Relaxed structures from a DFT study of interstitial H in InAl7N8 (Cm)

They can include metastable forms and reference structures, such as a clean host or a free molecule. Learned potentials proposed many of the starting structures, and made any amorphous part.

A periodic cell (Al28HIn4N32, charge -1), relaxed in HSE06:
65
Lattice="-5.0701 6.3149 5.4776 5.0701 6.3149 -5.4776 -5.1002 6.3149 -5.4806" pbc="T T T"
Al -0.08 11.047 -8.2
N -0.765 9.472 -7.437
Al -2.65 9.472 -7.29
N -0.633 12.643 -7.292
Al -2.541 12.653 -7.285
Al -2.662 15.787 -7.328
Al -0.042 6.333 -5.452
N 1.909 6.315 -5.451
In 0.021 9.472 -5.51
N 2.123 9.472 -5.525
In -5.077 12.646 -5.479
Al -0.042 12.612 -5.452
N -3.264 15.787 -5.541
Al -5.121 9.472 -5.427
N -3.171 9.472 -5.433
N -2.978 12.671 -5.445
Al 2.534 7.902 -4.553
N -0.676 7.803 -4.482
Al -2.557 7.875 -4.523
N -5.756 7.991 -4.468
N -5.756 10.953 -4.468
Al -2.557 11.07 -4.523
N -0.676 11.142 -4.482
N -5.791 14.316 -4.473
Al -2.529 14.324 -4.457
N -5.791 17.258 -4.473
N -3.273 4.787 -2.676
Al -0.022 4.754 -2.719
N 1.892 4.765 -2.696
Al -5.125 7.912 -2.719
N -3.207 7.918 -2.711
Al -0.04 7.877 -2.736
N 1.877 7.877 -2.743
Al -5.125 11.032 -2.719
N -3.208 11.026 -2.712
Al -0.04 11.067 -2.735
Al -5.15 14.212 -2.723
N -3.273 14.158 -2.676
Al -2.482 3.157 -1.968
N -0.731 6.319 -1.951
N -5.828 9.472 -1.952
N -0.731 12.626 -1.951
N -0.532 3.157 -1.777
Al -2.631 6.324 -1.821
Al -2.533 9.472 -1.827
N -0.624 9.472 -1.837
Al -7.611 12.606 -1.808
N -5.703 12.616 -1.815
Al -2.632 12.62 -1.821
N -3.161 6.315 0.027
In -5.106 9.472 0.012
N -2.993 9.472 0.01
Al -0.067 9.472 0.018
In -10.147 12.613 -0.002
N -8.048 12.588 0.032
Al -2.536 4.727 0.925
N -5.699 7.746 1
Al -2.564 7.89 0.961
Al -7.599 10.935 1.021
Al -2.564 11.054 0.961
N -5.699 11.199 1
H -6.992 9.472 1.833
N -3.193 4.752 2.735
Al -5.092 7.876 2.759
N -3.178 7.865 2.782

A periodic cell (Al28HIn4N32, net moment 1 μB), relaxed in HSE06:
65
Lattice="-5.0701 6.3149 5.4776 5.0701 6.3149 -5.4776 -5.1002 6.3149 -5.4806" pbc="T T T"
Al -0.02 11.021 -8.142
N -0.731 9.456 -7.404
Al -2.619 9.475 -7.292
Al -2.515 12.627 -7.299
N -0.599 12.628 -7.278
Al -2.619 15.78 -7.293
N -2.913 6.313 -5.464
In 0.019 9.413 -5.459
N -3.18 9.502 -5.452
In -5.076 12.628 -5.466
N -2.972 12.628 -5.467
N -3.179 15.754 -5.453
Al -0.635 6.314 -5.446
H 1.281 6.315 -5.446
N 2.409 6.313 -5.434
Al -5.102 9.498 -5.438
N 2.128 9.452 -5.446
Al -0.031 12.628 -5.427
Al -5.101 15.757 -5.438
Al 2.665 7.933 -4.478
Al -2.65 7.955 -4.465
N -5.747 10.946 -4.46
Al -2.533 11.055 -4.523
N -0.654 11.136 -4.482
Al -2.532 14.201 -4.522
N -5.747 14.31 -4.46
N -0.802 7.847 -4.394
N -5.633 8.027 -4.432
N -5.633 17.228 -4.432
Al -0.024 4.756 -2.718
N 1.91 4.753 -2.721
Al -5.09 7.92 -2.665
Al -0.024 7.87 -2.717
N 1.911 7.872 -2.721
Al -5.113 11.047 -2.708
N -3.174 11.048 -2.7
Al -0.007 11.039 -2.742
Al -5.113 14.208 -2.707
N -3.173 14.207 -2.7
N -3.198 4.708 -2.645
N -3.198 7.918 -2.645
N -0.616 12.628 -1.991
N -0.703 6.313 -1.933
N -5.801 9.484 -1.927
Al -7.68 12.628 -1.898
N -5.801 12.628 -1.895
Al -2.497 12.627 -1.86
Al -2.489 3.141 -1.801
N -0.573 3.155 -1.798
Al -2.595 6.313 -1.796
Al -2.489 9.485 -1.8
N -0.573 9.47 -1.797
N -3.146 6.313 0.05
In -5.051 9.527 0.018
N -2.942 9.489 0.033
In -10.163 12.627 -0.003
Al -2.524 4.731 0.961
N -5.724 7.804 0.996
Al -2.524 7.895 0.961
Al -7.719 10.985 1.012
Al -2.405 11.008 0.999
N -5.871 11.095 1.083
Al -5.077 7.902 2.736
N -3.185 4.719 2.755
N -3.185 7.907 2.755

A periodic cell (Al28HIn4N32, charge +1), relaxed in DD-RSH-CAM:
65
Lattice="-5.0701 6.3149 5.4776 5.0701 6.3149 -5.4776 -5.1002 6.3149 -5.4806" pbc="T T T"
Al -0.018 11.025 -8.157
N -0.728 9.462 -7.417
Al -2.616 9.475 -7.296
Al -2.504 12.629 -7.297
N -0.588 12.628 -7.28
Al -2.615 15.781 -7.295
In -5.041 6.315 -5.476
N -2.862 6.314 -5.472
Al -0.881 6.313 -5.457
In 0.02 9.453 -5.472
In -5.079 12.628 -5.477
N -2.971 12.629 -5.47
N 2.23 6.313 -5.414
Al -5.101 9.499 -5.44
N -3.168 9.5 -5.448
N 2.131 9.452 -5.448
Al -0.026 12.629 -5.425
Al -5.102 15.756 -5.44
N -3.168 15.758 -5.448
H 1.236 6.311 -5.224
Al 2.656 7.947 -4.47
N -5.649 8.011 -4.451
Al -2.619 7.989 -4.453
N -5.749 10.946 -4.457
Al -2.537 11.067 -4.519
N -0.661 11.15 -4.467
Al -2.537 14.19 -4.519
N -5.75 14.31 -4.457
N -5.648 17.245 -4.451
N -0.734 7.816 -4.438
N -3.187 4.704 -2.662
Al -0.011 4.759 -2.72
N 1.916 4.754 -2.719
Al -5.089 7.916 -2.68
N -3.187 7.922 -2.662
Al -0.013 7.868 -2.721
N 1.914 7.874 -2.719
Al -5.105 11.033 -2.715
N -3.178 11.047 -2.696
Al -0.018 11.049 -2.73
Al -5.105 14.222 -2.715
N -3.178 14.21 -2.697
N -0.702 6.313 -1.952
N -5.798 9.479 -1.939
Al -7.664 12.628 -1.942
Al -2.541 12.629 -1.855
N -0.654 12.628 -1.948
Al -2.485 3.14 -1.799
N -0.571 3.162 -1.806
Al -2.59 6.313 -1.806
Al -2.485 9.486 -1.8
N -0.571 9.466 -1.806
N -5.74 12.628 -1.837
N -3.14 6.313 0.04
In -5.05 9.488 0.006
N -2.939 9.489 0.028
Al -2.523 4.73 0.952
N -5.731 7.792 1.011
Al -2.524 7.896 0.951
Al -7.687 10.954 1.024
Al -2.413 10.993 1.008
N -5.802 11.125 1.041
Al -5.088 7.893 2.748
N -3.184 4.728 2.753
N -3.184 7.898 2.753

A periodic cell (Al28HIn4N32, net moment 1 μB), relaxed in DD-RSH-CAM:
65
Lattice="-5.0701 6.3149 5.4776 5.0701 6.3149 -5.4776 -5.1002 6.3149 -5.4806" pbc="T T T"
Al -0.064 11.035 -8.205
N -0.754 9.472 -7.439
Al -2.642 9.472 -7.303
Al -2.535 12.634 -7.303
N -0.618 12.632 -7.295
Al -2.645 15.787 -7.311
N -3.001 6.317 -5.472
N 1.9 6.314 -5.452
In -0.022 9.472 -5.488
N 2.086 9.472 -5.468
N -3.001 12.628 -5.472
N -3.205 15.787 -5.471
Al -0.052 6.324 -5.446
Al -5.138 9.472 -5.432
N -3.186 9.472 -5.449
Al -0.052 12.621 -5.446
N -0.685 7.788 -4.471
Al -2.563 7.892 -4.523
Al 2.522 7.894 -4.526
N -5.77 8 -4.469
N -5.77 10.944 -4.469
Al -2.563 11.053 -4.523
N -0.685 11.157 -4.471
Al -2.57 14.209 -4.52
N -5.776 14.316 -4.471
N -5.776 17.258 -4.471
N -3.224 4.735 -2.704
Al -0.025 4.765 -2.721
N 1.886 4.755 -2.712
Al -5.124 7.91 -2.727
N -3.207 7.913 -2.713
Al -0.039 7.875 -2.728
N 1.879 7.877 -2.717
Al -5.124 11.034 -2.727
N -3.207 11.032 -2.713
Al -0.039 11.069 -2.728
Al -5.134 14.224 -2.727
N -3.225 14.209 -2.704
N -0.736 6.316 -1.958
N -5.822 9.472 -1.962
N -0.736 12.628 -1.958
Al -2.527 3.157 -1.829
N -0.582 3.157 -1.809
Al -2.627 6.319 -1.826
Al -2.519 9.472 -1.83
N -0.603 9.472 -1.821
Al -7.605 12.625 -1.825
N -5.689 12.627 -1.817
Al -2.627 12.625 -1.826
N -3.17 6.316 0.026
In -0.007 6.316 -0.005
In -5.082 9.472 -0.018
N -2.98 9.472 0.004
Al -0.051 9.472 0.035
In -0.007 12.629 -0.005
Al -2.548 4.736 0.951
N -5.742 7.777 1.006
Al -2.551 7.894 0.953
Al -7.64 11.05 0.957
Al -2.551 11.05 0.953
N -5.742 11.167 1.006
H -6.793 9.472 1.841
N -3.191 4.752 2.76
Al -5.095 7.865 2.757
N -3.184 7.874 2.766

A periodic cell (Al28HIn4N32, charge -1), relaxed in DD-RSH-CAM:
65
Lattice="-5.0701 6.3149 5.4776 5.0701 6.3149 -5.4776 -5.1002 6.3149 -5.4806" pbc="T T T"
Al -0.08 11.046 -8.201
N -0.764 9.472 -7.439
Al -2.648 9.472 -7.291
N -0.633 12.643 -7.292
Al -2.54 12.653 -7.285
Al -2.661 15.787 -7.328
N 1.911 6.315 -5.45
In 0.017 9.472 -5.509
N 2.122 9.472 -5.523
In -5.08 12.646 -5.479
N -3.262 15.787 -5.541
N -2.978 6.275 -5.446
Al -0.043 6.331 -5.45
Al -5.122 9.472 -5.427
N -3.169 9.472 -5.434
Al -0.043 12.613 -5.45
N -2.978 12.669 -5.446
Al 2.535 7.904 -4.552
N -0.677 7.8 -4.48
Al -2.556 7.873 -4.523
N -5.757 7.994 -4.467
N -5.756 10.951 -4.467
Al -2.556 11.071 -4.523
N -0.677 11.144 -4.48
N -5.791 14.318 -4.472
Al -2.528 14.323 -4.457
N -5.791 17.256 -4.472
N -3.273 4.787 -2.676
Al -0.022 4.755 -2.72
N 1.892 4.764 -2.697
Al -5.126 7.913 -2.72
N -3.208 7.918 -2.712
Al -0.04 7.876 -2.736
N 1.877 7.878 -2.742
Al -5.126 11.031 -2.72
N -3.208 11.027 -2.712
Al -0.04 11.068 -2.736
Al -5.15 14.213 -2.723
N -3.273 14.157 -2.676
Al -2.483 3.157 -1.968
N -0.731 6.318 -1.953
N -5.829 9.472 -1.953
N -0.732 12.626 -1.953
N -0.533 3.157 -1.777
Al -2.631 6.324 -1.822
Al -2.533 9.472 -1.827
N -0.625 9.472 -1.837
Al -7.61 12.607 -1.807
N -5.704 12.616 -1.815
Al -2.632 12.62 -1.822
N -3.159 6.315 0.027
In -5.107 9.472 0.012
N -2.991 9.472 0.009
Al -0.066 9.472 0.019
In -10.15 12.613 -0.001
Al -2.535 4.726 0.925
N -5.7 7.745 1.001
Al -2.561 7.892 0.96
Al -7.598 10.937 1.021
Al -2.561 11.053 0.96
N -5.7 11.2 1.001
H -6.994 9.472 1.833
N -3.193 4.752 2.735
Al -5.092 7.875 2.758
N -3.178 7.866 2.781

A periodic cell (Al28HIn4N32, net moment 1 μB), relaxed in DD-RSH-CAM:
65
Lattice="-5.0701 6.3149 5.4776 5.0701 6.3149 -5.4776 -5.1002 6.3149 -5.4806" pbc="T T T"
Al -0.02 11.019 -8.144
N -0.731 9.456 -7.406
Al -2.618 9.475 -7.293
Al -2.515 12.627 -7.299
N -0.599 12.628 -7.278
Al -2.618 15.781 -7.294
N -2.91 6.313 -5.464
In 0.017 9.414 -5.459
N -3.179 9.502 -5.452
In -5.079 12.628 -5.465
N -2.972 12.628 -5.467
N -3.178 15.754 -5.452
Al -0.645 6.315 -5.444
H 1.289 6.317 -5.443
N 2.416 6.312 -5.433
Al -5.102 9.498 -5.436
N 2.129 9.452 -5.445
Al -0.031 12.627 -5.426
Al -5.101 15.757 -5.436
Al 2.667 7.935 -4.479
Al -2.648 7.955 -4.464
N -5.748 10.944 -4.46
Al -2.531 11.057 -4.523
N -0.655 11.138 -4.48
Al -2.531 14.199 -4.523
N -5.748 14.312 -4.459
N -0.804 7.846 -4.392
N -5.633 8.029 -4.432
N -5.634 17.226 -4.431
Al -0.026 4.757 -2.719
N 1.91 4.752 -2.721
Al -5.09 7.921 -2.667
Al -0.026 7.87 -2.718
N 1.911 7.873 -2.721
Al -5.115 11.046 -2.709
N -3.173 11.049 -2.7
Al -0.008 11.041 -2.742
Al -5.115 14.209 -2.708
N -3.173 14.206 -2.7
N -3.199 4.708 -2.647
N -3.2 7.918 -2.646
N -0.616 12.628 -1.991
N -0.704 6.313 -1.935
N -5.801 9.484 -1.929
Al -7.679 12.628 -1.899
N -5.803 12.627 -1.895
Al -2.495 12.627 -1.861
Al -2.489 3.141 -1.799
N -0.574 3.155 -1.798
Al -2.595 6.313 -1.797
Al -2.489 9.485 -1.798
N -0.574 9.471 -1.797
N -3.144 6.313 0.049
In -5.053 9.526 0.019
N -2.942 9.489 0.033
In -10.165 12.627 -0.002
Al -2.522 4.729 0.961
N -5.725 7.802 0.997
Al -2.522 7.897 0.961
Al -7.716 10.986 1.013
Al -2.403 11.006 0.999
N -5.871 11.097 1.083
Al -5.077 7.9 2.735
N -3.186 4.719 2.754
N -3.185 7.906 2.754
